Relaxed surfaces of Nb31C32 (Pm-3m)

Miller indices refer to the conventional cell with roughly a = 8.9 Å. A slab's termination, or an adsorbate's site, needn't be the most stable one. Unless it was free, the lattice is the bulk crystal's, which may come from another functional.

A (100) slab (64 C and 62 Nb atoms), relaxed in PBEsol with the first 63 atoms held:
126
Lattice="8.885 0 0 0 8.885 0 0 0 30.3276" pbc="T T F"
C 0 0 11.83
Nb 2.176 0 11.787
C 4.443 0 11.823
Nb 6.709 0 11.787
Nb 0 2.176 11.787
C 2.218 2.218 11.828
Nb 4.443 2.22 11.83
C 6.667 2.218 11.828
C 0 4.443 11.823
Nb 2.22 4.443 11.83
C 4.443 4.443 11.825
Nb 6.665 4.443 11.83
Nb 0 6.709 11.787
C 2.218 6.667 11.828
Nb 4.443 6.665 11.83
C 6.667 6.667 11.828
Nb 0 0 14.053
C 2.213 0 14.053
Nb 4.443 0 14.053
C 6.672 0 14.053
C 0 2.213 14.053
Nb 2.22 2.22 14.053
C 4.443 2.215 14.053
Nb 6.665 2.22 14.053
Nb 0 4.443 14.053
C 2.215 4.443 14.053
Nb 4.443 4.443 14.053
C 6.67 4.443 14.053
C 0 6.672 14.053
Nb 2.22 6.665 14.053
C 4.443 6.67 14.053
Nb 6.665 6.665 14.053
C 0 0 16.275
Nb 2.176 0 16.319
C 4.443 0 16.282
Nb 6.709 0 16.319
Nb 0 2.176 16.319
C 2.218 2.218 16.277
Nb 4.443 2.22 16.275
C 6.667 2.218 16.277
C 0 4.443 16.282
Nb 2.22 4.443 16.275
C 4.443 4.443 16.28
Nb 6.665 4.443 16.275
Nb 0 6.709 16.319
C 2.218 6.667 16.277
Nb 4.443 6.665 16.275
C 6.667 6.667 16.277
C 2.22 0 18.495
Nb 4.443 0 18.495
C 6.665 0 18.495
C 0 2.22 18.495
Nb 2.176 2.176 18.495
C 4.443 2.213 18.495
Nb 6.709 2.176 18.495
Nb 0 4.443 18.495
C 2.213 4.443 18.495
Nb 4.443 4.443 18.495
C 6.672 4.443 18.495
C 0 6.665 18.495
Nb 2.176 6.709 18.495
C 4.443 6.672 18.495
Nb 6.709 6.709 18.495
C 0 0 7.211
C 4.443 0 7.349
C 0 4.443 7.349
C 4.443 4.443 7.346
C 2.22 2.22 7.368
C 6.665 2.22 7.368
C 2.22 6.665 7.368
C 6.665 6.665 7.368
Nb 2.187 0 7.532
Nb 6.698 0 7.532
Nb 0 2.187 7.532
Nb 4.443 2.213 7.521
Nb 2.213 4.443 7.521
Nb 6.672 4.443 7.521
Nb 0 6.698 7.532
Nb 4.443 6.672 7.521
C 2.211 0 9.567
C 6.674 0 9.567
C 0 2.211 9.567
Nb 2.185 2.185 9.638
C 4.443 2.215 9.582
Nb 6.7 2.185 9.638
C 2.215 4.443 9.582
Nb 4.443 4.443 9.63
C 6.67 4.443 9.582
C 0 6.674 9.567
Nb 2.185 6.7 9.638
C 4.443 6.67 9.582
Nb 6.7 6.7 9.638
Nb 4.443 0 9.67
Nb 0 4.443 9.67
Nb 2.187 0 20.649
Nb 6.698 0 20.649
Nb 0 2.187 20.649
Nb 0 6.698 20.649
C 4.443 0 20.726
C 2.217 2.217 20.738
Nb 4.443 2.23 20.677
C 6.668 2.217 20.738
C 0 4.443 20.726
Nb 2.23 4.443 20.677
C 4.443 4.443 20.733
Nb 6.655 4.443 20.677
C 2.217 6.668 20.738
Nb 4.443 6.655 20.677
C 6.668 6.668 20.738
C 0 0 20.83
Nb 4.443 0 22.784
Nb 2.223 2.223 22.804
Nb 6.662 2.223 22.804
Nb 0 4.443 22.784
Nb 4.443 4.443 22.811
Nb 2.223 6.662 22.804
Nb 6.662 6.662 22.804
Nb 0 0 22.885
C 2.217 0 22.975
C 6.668 0 22.975
C 0 2.217 22.975
C 4.443 2.217 22.984
C 2.217 4.443 22.984
C 6.668 4.443 22.984
C 0 6.668 22.975
C 4.443 6.668 22.984
